Relaxed structures: Hf4VN4

Films of Hf4VN4 with (110) faces were cut to different thicknesses. Each has the bulk's composition, and bare surfaces. Indices refer to the conventional cell of the ordered crystal (I4/m). The in-plane lattice was held at the bulk's, and all atoms relaxed.

The (110) surface of Hf4VN4 (I4/m), 4.9 Å film, relaxed in r2SCAN:
9
Lattice="5.4062 0.0015 0 -1.9023 4.1156 0 0 0 16.9462" pbc="T T F"
N -0.139 2.433 6.643
Hf 0.741 0.342 6.803
N 2.499 1.155 7.487
Hf 1.583 3.229 7.452
V -0.951 2.058 8.473
Hf 1.921 0.888 9.494
N 1.005 2.962 9.459
Hf 2.763 3.775 10.144
N 3.643 1.684 10.303

The (110) surface of Hf4VN4 (I4/m), 4.9 Å film, relaxed in PBEsol:
9
Lattice="5.3745 0 0 -1.8923 4.0938 0 0 0 16.9462" pbc="T T F"
N -0.125 2.426 6.632
Hf 0.773 0.357 6.81
N 2.54 1.174 7.489
Hf 1.585 3.217 7.47
V -0.946 2.047 8.473
Hf 1.898 0.877 9.476
N 0.942 2.92 9.457
Hf 2.709 3.736 10.136
N 3.607 1.667 10.314

The (110) surface of Hf4VN4 (I4/m), 9.8 Å film, relaxed in r2SCAN:
18
Lattice="5.4062 0.0015 0 -1.9023 4.1156 0 0 0 21.8251" pbc="T T F"
N -0.002 2.496 6.595
Hf 0.906 0.419 6.684
N 2.639 1.22 7.445
Hf 1.655 3.263 7.546
V 4.375 2.022 8.358
N 0.813 2.873 9.446
Hf 1.781 0.823 9.465
N 3.598 1.663 10.355
Hf 2.63 3.713 10.438
Hf -0.077 2.462 11.387
N 0.857 0.396 11.47
Hf 2.674 1.236 12.36
N 1.74 3.302 12.379
V 0.08 0.037 13.467
Hf 0.898 2.912 14.279
N 1.816 0.839 14.38
Hf 3.549 1.64 15.141
N 2.555 3.678 15.23

The (110) surface of Hf4VN4 (I4/m), 9.8 Å film, relaxed in PBEsol:
18
Lattice="5.3745 0 0 -1.8923 4.0938 0 0 0 21.8251" pbc="T T F"
N -0.019 2.475 6.624
Hf 0.906 0.419 6.711
N 2.644 1.222 7.454
Hf 1.64 3.242 7.569
V 4.354 2.013 8.389
N 0.792 2.85 9.445
Hf 1.776 0.821 9.476
N 3.576 1.653 10.346
Hf 2.611 3.691 10.451
Hf -0.075 2.45 11.374
N 0.852 0.394 11.479
Hf 2.652 1.226 12.349
N 1.744 3.291 12.38
V 0.074 0.034 13.436
Hf 0.896 2.898 14.256
N 1.785 0.825 14.371
Hf 3.522 1.628 15.115
N 2.555 3.665 15.202

The (110) surface of Hf4VN4 (I4/m), 14.6 Å film, relaxed in r2SCAN:
27
Lattice="5.4062 0.0015 0 -1.9023 4.1156 0 0 0 26.7039" pbc="T T F"
N 0.044 2.518 6.535
Hf 0.941 0.435 6.649
N 2.678 1.238 7.429
Hf 1.687 3.277 7.519
V 4.431 2.048 8.292
Hf 1.784 0.825 9.43
N 0.82 2.876 9.415
N 3.573 1.652 10.366
Hf 2.626 3.711 10.436
N 0.883 0.408 11.422
Hf -0.074 2.463 11.37
Hf 2.652 1.226 12.39
N 1.745 3.304 12.362
V 0 0 13.352
N 1.759 0.813 14.342
Hf 0.852 2.891 14.314
Hf 3.578 1.654 15.334
N 2.621 3.709 15.282
Hf 0.878 0.406 16.268
N -0.069 2.465 16.338
N 2.684 1.241 17.289
Hf 1.719 3.292 17.274
V -0.928 2.069 18.412
Hf 1.817 0.84 19.185
N 0.826 2.879 19.275
Hf 2.563 3.682 20.055
N 3.46 1.599 20.169

The (110) surface of Hf4VN4 (I4/m), 14.6 Å film, relaxed in PBEsol:
27
Lattice="5.3745 0 0 -1.8923 4.0938 0 0 0 26.7039" pbc="T T F"
N 0.003 2.485 6.594
Hf 0.922 0.426 6.703
N 2.663 1.231 7.453
Hf 1.653 3.248 7.562
V 4.389 2.029 8.361
N 0.794 2.851 9.435
Hf 1.777 0.821 9.464
N 3.557 1.644 10.37
Hf 2.607 3.689 10.454
Hf -0.069 2.452 11.374
N 0.869 0.401 11.455
Hf 2.632 1.216 12.389
N 1.75 3.293 12.379
V 0 0 13.352
N 1.732 0.801 14.325
Hf 0.85 2.877 14.315
N 2.614 3.692 15.248
Hf 3.551 1.642 15.33
Hf 0.875 0.404 16.25
N -0.075 2.45 16.334
Hf 1.705 3.272 17.24
N 2.688 1.242 17.269
V -0.907 2.065 18.343
Hf 1.83 0.846 19.142
N 0.82 2.863 19.251
Hf 2.561 3.668 20.001
N 3.48 1.608 20.11

The (110) surface of Hf4VN4 (I4/m), 19.5 Å film, relaxed in r2SCAN:
36
Lattice="5.4062 0.0015 0 -1.9023 4.1156 0 0 0 31.5828" pbc="T T F"
N 0.034 2.513 6.527
Hf 0.928 0.429 6.643
N 2.668 1.233 7.417
Hf 1.678 3.273 7.504
V 4.42 2.043 8.285
Hf 1.785 0.825 9.42
N 0.823 2.878 9.403
N 3.58 1.655 10.346
Hf 2.629 3.713 10.418
N 0.882 0.408 11.408
Hf -0.071 2.465 11.361
Hf 2.657 1.228 12.371
N 1.753 3.308 12.352
V 0.011 0.005 13.323
N 1.764 0.815 14.325
Hf 0.846 2.888 14.298
Hf 3.579 1.654 15.322
N 2.609 3.704 15.272
Hf 0.876 0.405 16.261
N -0.057 2.471 16.311
N 2.691 1.244 17.257
Hf 1.707 3.286 17.284
V 4.444 2.054 18.26
Hf 1.798 0.831 19.211
N 0.799 2.867 19.231
N 3.573 1.652 20.175
Hf 2.623 3.71 20.221
N 0.875 0.405 21.237
Hf -0.076 2.462 21.165
Hf 2.67 1.234 22.163
N 1.729 3.297 22.18
V 0.035 0.016 23.298
Hf 0.875 2.902 24.079
N 1.787 0.826 24.166
Hf 3.527 1.63 24.94
N 2.519 3.662 25.056

The (110) surface of Hf4VN4 (I4/m), 19.5 Å film, relaxed in PBEsol:
36
Lattice="5.3745 0 0 -1.8923 4.0938 0 0 0 31.5828" pbc="T T F"
N 0.002 2.485 6.599
Hf 0.92 0.425 6.709
N 2.662 1.23 7.454
Hf 1.653 3.248 7.561
V 4.388 2.028 8.367
N 0.802 2.855 9.436
Hf 1.78 0.823 9.466
N 3.565 1.648 10.367
Hf 2.612 3.692 10.453
Hf -0.063 2.455 11.376
N 0.87 0.402 11.458
Hf 2.638 1.219 12.387
N 1.758 3.297 12.383
V 0.008 0.004 13.344
N 1.736 0.802 14.322
Hf 0.848 2.876 14.314
Hf 3.553 1.642 15.329
N 2.602 3.687 15.26
Hf 0.875 0.404 16.254
N -0.066 2.454 16.323
N 2.692 1.244 17.26
Hf 1.688 3.265 17.268
V 4.421 2.043 18.238
Hf 1.79 0.828 19.196
N 0.778 2.844 19.2
N 3.558 1.645 20.125
Hf 2.6 3.686 20.206
Hf -0.076 2.449 21.13
N 0.864 0.399 21.216
Hf 2.649 1.224 22.117
N 1.734 3.286 22.147
V 0.04 0.019 23.216
Hf 0.883 2.892 24.021
N 1.766 0.816 24.129
Hf 3.509 1.622 24.874
N 2.534 3.655 24.984
